Relaxed structures from a DFT study of interstitial H near the interface of HfO2/SiO2 on Si0.75Ge0.25(001) strained to Si

They can include metastable forms and reference structures, such as a clean host or a free molecule. Learned potentials proposed many of the starting structures, and made any amorphous part.

A periodic cell (Ge22H5Hf33O130Si100, charge -1), relaxed in r2SCAN:
290
Lattice="10.8885 0 0 0 10.8885 0 1.0626 -0.3853 38.1647" pbc="T T T"
O 2.855 2.74 0.041
O 8.307 8.138 0.112
Si 4.03 3.872 0.226
Si 9.468 9.277 0.221
Si 1.572 1.769 0.329
Si 2.003 7.041 0.305
Si 4.049 9.377 0.299
Si 7.202 6.986 0.423
Si 7.539 1.853 0.476
Si 9.187 3.603 0.48
Ge 2.714 0.017 1.493
Si 0.245 8.132 1.507
H 5.442 0.133 1.599
Si 8.506 0.068 1.638
Si 5.718 2.847 1.565
Ge 8.316 5.396 1.745
Si 3.041 5.484 1.661
Ge 5.584 8.181 1.652
Ge 0.09 2.796 1.789
Si 4.578 1.059 2.571
Si 9.851 6.75 2.974
Si 1.49 9.521 2.992
Ge 7.071 9.564 2.98
Ge 1.629 4.146 3.075
Si 6.916 4.108 3.146
Si 4.339 6.787 3.111
Si 9.782 1.297 3.166
Ge 3.099 2.573 4.239
Si 5.66 -0.009 4.37
Si 8.349 2.709 4.421
Si 0.242 5.47 4.445
Ge 8.455 8.12 4.355
Si 2.917 8.196 4.364
Si 0.263 -0.027 4.495
Si 5.637 5.46 4.538
Si 6.972 1.364 5.748
Si 1.635 1.405 5.772
Si 4.216 4.061 5.751
Si 9.741 4.085 5.782
Si 7.049 6.823 5.822
Si 1.575 6.852 5.761
Si 4.293 9.546 5.766
Si 9.749 9.52 5.782
Ge 8.355 0.004 7.135
Si 0.225 2.718 7.149
Ge 5.603 2.724 7.13
Si 2.965 0.048 7.152
Ge 2.921 5.472 7.153
Si 8.413 5.465 7.171
Si 5.662 8.191 7.163
Ge 11.079 8.151 7.175
Si 9.746 1.367 8.52
Si 1.547 4.103 8.54
Ge 7.001 4.107 8.535
Si 4.323 6.812 8.542
Ge 1.586 9.567 8.541
Si 4.3 1.366 8.578
Si 9.729 6.795 8.596
Si 7.01 9.534 8.561
Si 5.692 0.025 9.934
Si 11.044 -0.003 9.908
Ge 8.362 2.69 9.946
Si 2.952 2.788 9.894
Si 11.101 5.442 9.947
Si 5.638 5.461 9.941
Si 8.365 8.181 9.941
Ge 2.972 8.17 9.955
Si 1.557 1.393 11.132
Si 9.704 4.107 11.281
Si 1.566 6.802 11.326
Si 6.987 6.825 11.286
Si 4.375 9.559 11.292
Si 7.005 1.339 11.398
Si 4.312 4.107 11.354
Si 9.7 9.54 11.351
Ge 2.958 0.103 12.513
Ge 11.059 2.655 12.547
Si 2.979 5.526 12.704
Ge 8.337 5.47 12.691
Si 11.099 8.175 12.683
Si 8.34 -0.029 12.8
Si 5.662 2.725 12.764
Ge 5.684 8.185 12.75
Ge 1.564 4.066 13.892
Si 1.645 9.591 13.882
Si 4.289 1.326 14.082
Si 9.77 1.316 14.071
Si 9.745 6.843 14.082
Si 6.986 4.098 14.161
Si 4.238 6.903 14.19
Ge 7.036 9.517 14.352
Si 2.641 2.494 15.236
Si 10.918 5.205 15.238
Si 0.546 0.172 15.305
Si 8.711 2.966 15.324
Si 5.843 5.752 15.449
Si 3.259 8.762 15.358
Si 5.054 10.41 15.406
Si 8.251 7.826 15.627
O 1.571 1.368 15.763
O 9.817 4.096 15.82
O 7.064 6.742 15.908
H 0.792 5.814 16.349
O 3.069 3.292 16.59
O 8.168 2.196 16.668
O 11.184 10.242 16.718
H 5.288 -0.05 16.817
O 2.474 8.643 16.837
O 5.119 5.394 16.874
O 8.897 8.069 17.131
Si 1.272 9.356 17.683
Si 2.594 3.372 18.128
O 6.47 3.538 18.084
Si 7.859 2.709 18.166
O 1.068 3.965 18.247
O 10.03 5.902 18.179
Si 5.31 4.647 18.281
Si 9.785 7.494 18.365
O 11.218 8.245 18.393
O 9.224 3.458 18.671
O 2.683 1.898 18.765
O 3.823 4.216 18.805
Si 10.502 4.48 18.814
O 1.955 10.256 18.849
O 7.462 1.484 19.123
O 5.939 5.578 19.455
Si 2.058 0.748 19.69
O 9.002 7.736 19.8
O 11.443 1.268 20.056
O 6.659 10.066 20.151
Si 7.526 0.542 20.418
O 10.727 4.723 20.39
O 9.118 0.245 20.624
O 2.915 0.561 21.046
Si 6.379 5.184 20.964
Si 10.384 1.026 21.225
O 7.823 4.528 21.243
Si 9.191 7.986 21.392
Hf 5.991 8.792 21.476
O 5.276 4.152 21.597
O 6.375 6.655 21.675
O 7.059 1.213 21.805
O 3.242 5.752 21.826
O 10.357 8.949 21.763
Hf 9.711 4.457 21.99
O 4.138 8.224 22.042
O 10.024 2.41 22.07
O 9.317 6.574 22.246
O 7.849 8.564 22.221
O 2.843 3.134 22.329
O 1.54 7.69 22.318
Si 3.88 4.359 22.352
O 11.044 0.276 22.505
Si 3.005 7.179 22.533
O 5.386 10.269 22.74
Hf 3.138 1.026 22.952
O 11.284 4.807 23.31
Hf 0.686 9.229 23.294
Hf 7.575 6.629 23.495
O 2.579 9.946 23.457
Hf 6.57 0.844 23.695
O 4.894 1.951 23.745
O 1.583 1.807 23.9
O 3.831 4.594 24.01
O 6.461 5.001 23.978
Hf 10.427 1.533 24.126
O 8.851 4.858 24.116
O 8.4 1.973 24.168
O 3.339 7.201 24.208
O 5.872 7.61 24.201
Hf 1.838 3.822 24.338
Hf 4.432 9.188 24.291
O 11.454 7.822 24.827
Hf 10.421 6.027 24.897
O 8.721 7.447 24.949
O 10.626 10.593 24.898
Hf 5.031 5.916 25.144
O 6.213 10.142 25.055
O 3.709 0.329 25.221
Hf 7.493 3.6 25.173
O 10.991 3.066 25.422
O 1.372 5.474 25.629
O 6.572 1.665 25.706
Hf 4.533 2.189 25.885
O 2.71 3.003 26.061
O 5.579 4.004 26.087
Hf 2.149 7.309 26.175
O 3.708 8.765 26.194
O 6.691 6.265 26.481
O 3.752 6.015 26.667
O 8.591 9.763 26.685
O 9.782 5.99 26.769
Hf 6.807 -0.251 26.922
Hf 8.289 7.58 26.947
O 1.447 0.766 27.006
O 1.274 9.112 27.032
Hf 10.511 10.41 26.956
O 7.988 3.752 27.063
Hf 3.01 10.464 27.071
O 9.914 1.443 27.193
Hf 0.931 2.705 27.324
O 4.686 0.878 27.512
O 6.482 8.81 27.719
Hf 6.502 4.909 28.051
O 1.942 6.899 28.233
O 9.964 7.942 28.179
O 7.258 1.128 28.351
O 10.382 3.908 28.356
Hf 8.869 2.49 28.54
O 2.233 3.784 28.477
O 4.897 3.66 28.607
Hf 3.372 5.462 28.656
O 8.013 6.17 28.703
Hf 9.946 5.847 28.915
O 5.217 6.38 29.006
O 2.762 9.718 29.033
O 10.61 10.328 29.035
Hf 0.824 8.504 29.145
Hf 5.59 1.875 29.369
O 0.915 1.86 29.497
O 7.291 3.467 29.559
Hf 5.751 8.321 29.554
O 5.405 10.483 29.824
O 3.718 1.502 30.046
O 11.063 6.927 30.268
O 9.274 1.881 30.429
Hf 2.345 2.962 30.361
O 2.9 5.101 30.537
O 7.367 8.189 30.527
Hf 10.889 0.484 30.748
Hf 3.603 10.359 30.689
O 9.524 4.672 30.876
O 4.39 8.466 31.048
O 0.898 9.354 31.049
O 5.831 2.512 31.39
Hf 7.915 3.245 31.559
O 1.933 0.849 31.752
O 1.034 3.683 31.798
Si 10.557 4.503 32.1
Si 7.696 8.391 32.098
O 3.479 3.367 32.23
O 7.056 4.929 32.226
Hf 11.15 7.866 32.318
O 9.863 0.09 32.429
O 2.377 7.204 32.417
O 9.158 7.828 32.352
O 7.451 9.94 32.459
Hf 2.496 5.175 32.624
Si 4.815 2.593 32.672
O 7.781 1.691 32.76
O 11.218 5.807 32.773
O 6.483 7.583 32.913
O 3.188 9.827 32.857
O 4.248 1.099 33.013
Si 8.388 0.238 33.077
Si 2.73 0.469 33.147
O 4.706 5.936 33.094
Hf 4.032 7.941 33.138
O 9.72 3.587 33.185
Si 6.356 5.93 33.252
O 5.427 3.309 33.999
O 11.169 8.724 34.093
O 1.901 0.778 34.456
O 2.42 5.176 34.574
O 8.235 0.063 34.694
O 7.162 5.831 34.661
Si 9.951 3.435 34.859
O 3.386 7.581 34.975
O 11.481 2.885 35.167
O 3.463 2.538 35.447
O 8.752 2.51 35.373
O 9.618 4.917 35.388
O 9.23 7.469 35.385
Si 5.09 2.795 35.537
Si 10.73 8.133 35.531
Si 1.928 1.968 35.577
Si 8.468 6.057 35.624
Si 2.407 6.419 35.614
Si 7.786 1.238 35.715
O 6.172 1.562 35.663
O 11.785 6.952 35.849
O 5.413 3.804 36.77
O 10.812 9.198 36.775
O 1.819 1.298 37.037
O 2.791 5.835 37.076
O 7.87 5.967 37.123
O 8.15 0.786 37.203
H 10.769 3.689 37.342
H 5.79 9.568 37.27
O 4.082 7.818 37.935

A periodic cell (Ge22H5Hf33O130Si100, charge -1), relaxed in r2SCAN:
290
Lattice="10.8885 0 0 0 10.8885 0 1.0626 -0.3853 38.1647" pbc="T T T"
O 2.665 2.906 0.051
O 8.304 8.119 0.131
Si 4.004 3.841 0.213
Si 9.478 9.246 0.231
H 4.949 1.355 0.292
Si 1.533 1.777 0.338
Si 1.992 7.042 0.329
Si 4.017 9.419 0.291
Si 7.592 1.807 0.439
Si 7.186 6.975 0.425
Si 9.151 3.618 0.496
Si 5.51 2.42 1.307
Si 0.221 8.1 1.533
Ge 2.767 0.074 1.558
Si 8.537 0.064 1.645
Ge 5.566 8.213 1.622
Si 3.099 5.51 1.661
Ge 10.925 2.776 1.803
Ge 8.202 5.354 1.791
Si 4.231 1.37 2.982
Ge 1.558 4.226 3.009
Si 9.75 6.761 2.969
Si 1.48 9.524 2.98
Ge 7.005 9.64 2.966
Si 6.766 3.966 3.079
Si 4.345 6.826 3.129
Si 9.74 1.316 3.213
Si 5.591 0.054 4.387
Ge 2.924 2.766 4.394
Si 8.299 2.751 4.421
Si 0.179 5.509 4.441
Si 2.9 8.215 4.374
Ge 8.378 8.172 4.353
Si 0.24 -0.031 4.488
Si 5.676 5.465 4.497
Si 1.576 1.383 5.82
Si 6.961 1.385 5.758
Si 4.256 4.147 5.794
Si 9.715 4.09 5.782
Si 7.018 6.841 5.831
Si 1.546 6.867 5.755
Si 9.716 9.535 5.783
Si 4.274 9.556 5.783
Ge 8.334 0.02 7.147
Ge 5.594 2.735 7.147
Si 2.957 0.057 7.176
Si 11.081 2.744 7.174
Ge 2.889 5.503 7.17
Si 8.399 5.486 7.169
Si 5.644 8.205 7.181
Ge 11.052 8.162 7.173
Si 9.721 1.381 8.537
Ge 6.986 4.134 8.542
Ge 1.555 9.58 8.547
Si 4.282 1.388 8.596
Si 1.531 4.118 8.557
Si 4.299 6.835 8.558
Si 9.71 6.809 8.604
Si 6.992 9.55 8.575
Si 5.678 0.045 9.945
Si 11.023 0.013 9.919
Si 2.936 2.807 9.911
Ge 8.342 2.714 9.956
Si 5.618 5.478 9.951
Si 11.083 5.46 9.958
Ge 2.947 8.191 9.967
Si 8.348 8.195 9.95
Si 1.54 1.408 11.141
Si 9.688 4.125 11.293
Si 1.548 6.818 11.338
Si 6.971 6.84 11.295
Si 4.358 9.577 11.298
Si 6.989 1.358 11.408
Si 4.299 4.123 11.368
Si 9.683 9.554 11.362
Ge 2.944 0.12 12.521
Ge 11.044 2.671 12.556
Si 2.964 5.542 12.714
Ge 8.32 5.486 12.702
Si 11.083 8.191 12.695
Si 8.325 -0.012 12.809
Si 5.649 2.742 12.777
Ge 5.668 8.201 12.757
Ge 1.552 4.08 13.9
Si 1.634 9.605 13.89
Si 4.277 1.339 14.091
Si 9.759 1.328 14.079
Si 9.731 6.856 14.091
Si 6.975 4.112 14.174
Si 4.226 6.917 14.197
Ge 7.023 9.533 14.36
Si 2.63 2.507 15.243
Si 10.906 5.219 15.245
Si 0.536 0.186 15.315
Si 8.702 2.978 15.332
Si 3.248 8.774 15.363
Si 5.041 10.423 15.415
Si 5.831 5.766 15.459
Si 8.239 7.84 15.636
O 1.558 1.384 15.771
O 9.807 4.109 15.826
O 7.049 6.76 15.916
H 0.784 5.829 16.354
O 3.067 3.305 16.593
O 8.164 2.202 16.673
O 11.176 10.253 16.727
H 5.274 -0.036 16.826
O 2.462 8.648 16.839
O 5.111 5.405 16.883
O 8.89 8.077 17.138
Si 1.265 9.364 17.688
Si 2.593 3.38 18.133
O 6.467 3.546 18.085
Si 7.855 2.716 18.172
O 1.065 3.97 18.247
O 10.027 5.908 18.181
Si 5.308 4.655 18.288
Si 9.779 7.499 18.37
O 11.21 8.253 18.398
O 9.223 3.463 18.673
O 2.686 1.903 18.762
O 3.821 4.222 18.812
Si 10.5 4.486 18.816
O 1.955 10.262 18.85
O 7.457 1.491 19.128
O 5.942 5.585 19.458
Si 2.065 0.753 19.691
O 8.997 7.737 19.804
O 0.564 1.276 20.059
O 6.668 10.065 20.15
Si 7.533 0.542 20.418
O 10.732 4.728 20.39
O 9.127 0.248 20.614
O 2.926 0.562 21.043
Si 6.39 5.186 20.965
Si 10.39 1.027 21.224
O 7.834 4.527 21.237
Si 9.197 7.986 21.396
Hf 6.002 8.792 21.477
O 5.288 4.151 21.596
O 6.39 6.656 21.676
O 7.072 1.209 21.808
O 3.253 5.748 21.823
O 10.369 8.946 21.757
Hf 9.719 4.456 21.992
O 4.15 8.221 22.038
O 10.032 2.41 22.07
O 9.325 6.574 22.247
O 7.859 8.567 22.227
O 2.857 3.13 22.327
O 1.552 7.687 22.313
Si 3.891 4.356 22.35
O 11.048 0.273 22.502
Si 3.016 7.176 22.53
O 5.391 10.27 22.739
Hf 3.154 1.022 22.95
O 11.296 4.802 23.308
Hf 0.697 9.225 23.291
Hf 7.586 6.629 23.499
O 2.589 9.943 23.453
Hf 6.582 0.839 23.698
O 4.908 1.949 23.747
O 1.596 1.8 23.895
O 3.843 4.592 24.007
O 6.474 4.998 23.974
Hf 10.44 1.528 24.126
O 8.864 4.854 24.114
O 8.413 1.968 24.167
O 3.351 7.199 24.205
O 5.883 7.607 24.202
Hf 1.85 3.815 24.335
Hf 4.442 9.185 24.291
O 11.468 7.817 24.823
Hf 10.435 6.022 24.894
O 8.737 7.444 24.95
O 10.64 10.585 24.894
Hf 5.044 5.911 25.142
O 6.23 10.134 25.051
O 3.726 0.32 25.218
Hf 7.505 3.595 25.168
O 11.007 3.06 25.419
O 1.387 5.468 25.625
O 6.586 1.658 25.706
Hf 4.548 2.182 25.886
O 2.725 2.996 26.058
O 5.592 3.998 26.081
Hf 2.163 7.302 26.172
O 3.724 8.758 26.193
O 6.707 6.256 26.475
O 3.766 6.009 26.664
O 8.608 9.755 26.684
O 9.8 5.983 26.767
Hf 6.823 -0.262 26.92
Hf 8.305 7.571 26.947
O 1.464 0.757 26.998
O 1.289 9.102 27.03
Hf 10.529 10.401 26.95
O 8.003 3.744 27.056
Hf 3.026 10.456 27.071
O 9.931 1.434 27.186
Hf 0.949 2.697 27.322
O 4.702 0.866 27.509
O 6.499 8.799 27.714
Hf 6.517 4.899 28.046
O 1.959 6.891 28.23
O 9.979 7.931 28.181
O 7.277 1.117 28.347
O 10.398 3.899 28.35
Hf 8.885 2.481 28.532
O 2.249 3.781 28.473
O 4.914 3.647 28.599
Hf 3.388 5.456 28.655
O 8.03 6.156 28.697
Hf 9.963 5.837 28.914
O 5.234 6.37 28.999
O 2.78 9.71 29.031
O 10.63 10.317 29.027
Hf 0.841 8.492 29.143
Hf 5.608 1.864 29.365
O 0.939 1.853 29.484
Hf 5.767 8.309 29.549
O 7.309 3.457 29.554
O 5.425 10.471 29.819
O 3.735 1.491 30.041
O 11.082 6.914 30.267
O 9.299 1.876 30.418
Hf 2.365 2.954 30.356
O 2.926 5.09 30.538
O 7.384 8.156 30.516
Hf 10.911 0.475 30.735
Hf 3.624 10.349 30.686
O 9.544 4.666 30.872
O 4.411 8.455 31.046
O 0.918 9.34 31.044
O 5.847 2.498 31.383
Hf 7.935 3.236 31.551
O 1.946 0.837 31.742
O 1.054 3.676 31.79
Si 10.579 4.496 32.096
Si 7.714 8.372 32.085
O 3.495 3.351 32.228
O 7.073 4.915 32.221
O 9.177 7.817 32.347
Hf 11.171 7.857 32.318
O 9.88 0.065 32.403
O 2.398 7.19 32.418
O 7.463 9.926 32.423
Hf 2.519 5.161 32.629
O 7.804 1.674 32.737
Si 4.83 2.57 32.664
O 11.241 5.797 32.774
O 3.195 9.808 32.849
O 6.503 7.57 32.91
Si 8.405 0.218 33.045
O 4.259 1.073 32.992
Si 2.737 0.449 33.139
O 4.725 5.922 33.092
Hf 4.053 7.929 33.134
O 9.747 3.579 33.18
Si 6.375 5.916 33.248
O 5.443 3.271 33.994
O 11.185 8.711 34.097
O 1.9 0.75 34.445
O 2.454 5.165 34.581
O 8.262 0.03 34.657
O 7.183 5.815 34.656
Si 9.979 3.42 34.853
O 3.415 7.574 34.975
O 11.508 2.87 35.171
O 8.776 2.489 35.34
O 3.492 2.46 35.444
O 9.635 4.897 35.394
O 9.251 7.448 35.387
Si 5.119 2.745 35.53
Si 10.749 8.114 35.534
Si 1.942 1.928 35.579
Si 8.484 6.039 35.624
Si 2.437 6.412 35.618
Si 7.838 1.201 35.693
O 6.226 1.533 35.656
O 11.811 6.937 35.845
O 5.404 3.764 36.758
O 10.823 9.169 36.788
O 1.806 1.247 37.035
O 8.299 0.723 37.144
O 2.827 5.848 37.085
O 7.871 5.962 37.118
H 5.704 9.584 37.224
H 10.753 3.688 37.359
O 3.989 7.901 37.987

A periodic cell (Ge22H5Hf33O130Si100, net moment 1 μB), relaxed in r2SCAN:
290
Lattice="10.8885 0 0 0 10.8885 0 1.0626 -0.3853 38.1647" pbc="T T T"
O 8.311 8.143 0.135
Si 4.016 3.915 0.163
Si 9.473 9.283 0.207
Si 1.564 1.797 0.263
Si 2.002 7.073 0.294
Si 4.083 9.405 0.276
Si 7.199 6.995 0.409
Si 7.489 1.812 0.477
Si 9.137 3.579 0.479
Ge 2.748 0.075 1.441
Si 5.671 2.872 1.521
Si 0.25 8.152 1.502
Si 8.509 0.064 1.639
Si 3.053 5.508 1.64
Ge 8.307 5.398 1.733
Ge 5.587 8.197 1.651
Ge 0.071 2.774 1.757
Si 4.077 1.616 2.673
Ge 1.533 4.241 3.004
Si 9.839 6.773 2.964
Si 1.532 9.539 2.963
Ge 7.087 9.56 2.987
Si 6.916 4.094 3.127
Si 4.338 6.799 3.109
Si 9.781 1.296 3.165
H 4.929 0.644 3.654
Si 8.354 2.704 4.416
Ge 2.902 2.773 4.353
Ge 8.454 8.12 4.363
Si 2.927 8.2 4.365
Si 0.268 -0.046 4.468
Si 0.199 5.513 4.456
Si 5.663 5.471 4.514
Si 5.883 10.662 4.667
Si 1.614 1.349 5.801
Si 7.069 1.365 5.838
Si 4.283 4.09 5.78
Si 9.745 4.077 5.788
Si 1.59 6.848 5.763
Si 7.064 6.81 5.836
Si 9.77 9.508 5.787
Si 4.299 9.454 5.858
Si 2.99 0.027 7.179
Ge 8.428 -0.012 7.198
Si 0.235 2.712 7.166
Ge 5.628 2.703 7.157
Si 8.427 5.449 7.185
Ge 2.934 5.465 7.168
Ge 0.209 8.136 7.185
Si 5.683 8.131 7.227
Si 4.316 1.353 8.601
Si 9.799 1.355 8.576
Si 1.567 4.088 8.554
Ge 7.021 4.097 8.559
Si 4.343 6.765 8.594
Si 9.745 6.782 8.608
Ge 1.598 9.549 8.562
Si 7.037 9.515 8.582
Si 5.716 0.009 9.949
Si 2.97 2.776 9.915
Si 11.085 -0.021 9.953
Ge 8.386 2.678 9.968
Si 5.658 5.424 9.986
Si 11.118 5.429 9.958
Ge 2.989 8.151 9.974
Si 8.386 8.162 9.963
Si 1.592 1.378 11.166
Si 9.725 4.097 11.3
Si 1.582 6.785 11.342
Si 7.01 6.806 11.309
Si 4.398 9.543 11.304
Si 7.025 1.322 11.415
Si 4.331 4.078 11.39
Si 9.722 9.52 11.375
Ge 2.995 0.088 12.54
Ge 11.076 2.64 12.562
Si 2.995 5.51 12.72
Ge 8.36 5.455 12.715
Si 11.12 8.155 12.704
Si 8.358 -0.047 12.816
Si 5.684 2.7 12.792
Ge 5.702 8.17 12.764
Ge 1.58 4.051 13.904
Si 1.668 9.575 13.894
Si 4.317 1.306 14.117
Si 9.786 1.3 14.083
Si 9.766 6.827 14.103
Si 7.005 4.083 14.181
Si 4.253 6.892 14.199
Ge 7.051 9.501 14.366
Si 0.562 0.154 15.315
Si 2.657 2.481 15.25
Si 8.73 2.948 15.341
Si 10.94 5.189 15.258
Si 3.273 8.745 15.378
Si 5.076 10.387 15.435
Si 5.853 5.739 15.461
Si 8.266 7.812 15.64
O 1.586 1.352 15.761
O 9.839 4.077 15.824
O 7.078 6.728 15.907
H 0.823 5.797 16.363
O 3.071 3.292 16.594
O 8.186 2.174 16.676
O 11.197 10.22 16.718
H 5.323 -0.081 16.845
O 2.483 8.622 16.846
O 5.112 5.397 16.875
O 8.908 8.066 17.135
Si 1.281 9.339 17.696
O 6.481 3.546 18.045
Si 2.597 3.365 18.137
Si 7.86 2.705 18.17
O 10.032 5.891 18.165
O 1.071 3.958 18.25
Si 5.315 4.642 18.28
Si 9.79 7.481 18.373
O 11.225 8.228 18.398
O 9.228 3.45 18.67
O 2.687 1.885 18.755
O 3.831 4.205 18.806
Si 10.504 4.474 18.819
O 1.963 10.248 18.849
O 7.437 1.493 19.127
O 5.948 5.57 19.449
Si 2.061 0.742 19.692
O 9.001 7.723 19.798
O 0.558 1.264 20.047
O 6.656 10.063 20.143
Si 7.521 0.538 20.415
O 10.726 4.73 20.389
O 9.117 0.251 20.6
O 2.918 0.558 21.044
Si 6.377 5.183 20.965
Si 10.381 1.026 21.213
O 7.82 4.526 21.24
Si 9.187 7.985 21.391
Hf 5.985 8.794 21.473
O 5.271 4.152 21.592
O 6.37 6.656 21.668
O 10.353 8.952 21.748
O 7.063 1.205 21.805
O 3.237 5.751 21.82
Hf 9.705 4.458 21.991
O 4.131 8.225 22.035
O 10.02 2.411 22.056
O 9.313 6.575 22.245
O 7.845 8.565 22.214
O 2.837 3.135 22.321
Si 3.874 4.358 22.346
O 1.533 7.69 22.309
O 11.036 0.277 22.495
Si 2.998 7.179 22.525
O 5.378 10.272 22.735
Hf 3.132 1.028 22.951
O 11.278 4.812 23.304
Hf 0.679 9.229 23.284
Hf 7.568 6.633 23.491
O 2.571 9.947 23.45
Hf 6.564 0.845 23.693
O 4.889 1.955 23.738
O 1.575 1.811 23.894
O 3.825 4.594 24.005
O 6.454 5.005 23.973
Hf 10.419 1.535 24.114
O 8.845 4.861 24.109
O 8.393 1.978 24.16
O 3.332 7.202 24.201
O 5.864 7.614 24.192
Hf 1.83 3.825 24.33
Hf 4.423 9.189 24.283
O 11.447 7.825 24.819
Hf 10.414 6.031 24.89
O 8.715 7.452 24.942
O 10.617 10.597 24.889
Hf 5.021 5.921 25.136
O 6.2 10.145 25.051
O 3.696 0.337 25.211
Hf 7.486 3.603 25.164
O 10.981 3.072 25.412
O 1.363 5.477 25.624
O 6.565 1.669 25.701
Hf 4.525 2.199 25.873
O 2.7 3.009 26.056
O 5.571 4.01 26.082
Hf 2.139 7.314 26.167
O 3.697 8.771 26.186
O 6.68 6.274 26.472
O 3.743 6.021 26.663
O 8.582 9.769 26.676
O 9.772 5.996 26.763
Hf 6.799 -0.246 26.914
Hf 8.279 7.587 26.936
Hf 10.501 10.418 26.943
O 1.434 0.774 27
O 1.262 9.119 27.023
O 7.979 3.759 27.055
Hf 2.999 10.473 27.056
O 9.902 1.452 27.184
Hf 0.918 2.714 27.31
O 4.672 0.889 27.503
O 6.476 8.813 27.711
Hf 6.49 4.917 28.039
O 1.926 6.902 28.227
O 9.954 7.947 28.172
O 7.247 1.135 28.343
O 10.37 3.915 28.351
Hf 8.857 2.497 28.527
O 2.219 3.789 28.472
O 4.882 3.671 28.598
Hf 3.359 5.468 28.647
O 8.002 6.176 28.695
Hf 9.934 5.855 28.903
O 5.204 6.386 29.001
O 2.747 9.723 29.021
O 10.595 10.334 29.026
Hf 0.811 8.512 29.133
Hf 5.575 1.885 29.346
O 0.895 1.867 29.492
O 7.277 3.474 29.548
Hf 5.746 8.324 29.54
O 5.391 10.483 29.805
O 3.706 1.51 30.039
Hf 2.327 2.965 30.35
O 11.046 6.937 30.268
O 9.253 1.887 30.425
O 2.881 5.109 30.534
O 7.361 8.199 30.519
Hf 10.87 0.491 30.735
Hf 3.592 10.365 30.667
O 9.509 4.677 30.872
O 4.381 8.47 31.039
O 0.882 9.362 31.042
O 5.821 2.513 31.373
Hf 7.899 3.251 31.541
O 1.92 0.858 31.735
O 1.018 3.688 31.798
Si 10.542 4.511 32.093
Si 7.683 8.406 32.089
O 3.464 3.374 32.221
O 7.048 4.939 32.221
Hf 11.134 7.871 32.297
O 9.85 0.101 32.429
O 2.362 7.211 32.409
O 9.142 7.844 32.362
O 7.433 9.955 32.453
Si 4.802 2.597 32.647
Hf 2.479 5.182 32.608
O 7.768 1.709 32.768
O 11.203 5.813 32.772
O 3.176 9.835 32.844
O 6.468 7.596 32.904
O 4.237 1.108 33.01
Si 8.372 0.252 33.066
Si 2.718 0.476 33.125
O 4.694 5.945 33.088
Hf 4.023 7.951 33.108
O 9.701 3.601 33.185
Si 6.344 5.943 33.237
O 5.423 3.317 33.97
O 11.17 8.723 34.089
O 1.883 0.793 34.432
O 2.414 5.194 34.571
O 8.214 0.072 34.689
O 7.149 5.85 34.655
Si 9.931 3.448 34.846
O 3.385 7.61 34.968
O 11.466 2.912 35.155
O 8.75 2.514 35.396
O 3.448 2.557 35.423
O 9.598 4.923 35.399
O 9.228 7.479 35.4
Si 1.911 1.992 35.533
Si 5.075 2.818 35.498
Si 10.732 8.138 35.52
Si 8.454 6.071 35.611
Si 2.412 6.445 35.594
Si 7.767 1.248 35.702
O 6.156 1.588 35.672
O 11.79 6.968 35.875
O 5.393 3.851 36.719
O 10.803 9.209 36.773
O 1.79 1.324 37.001
O 2.825 5.876 37.065
O 7.851 5.991 37.118
O 8.109 0.771 37.199
H 5.819 9.572 37.236
H 10.698 3.625 37.323
O 4.055 7.895 37.971
O 3.881 2.418 38.141
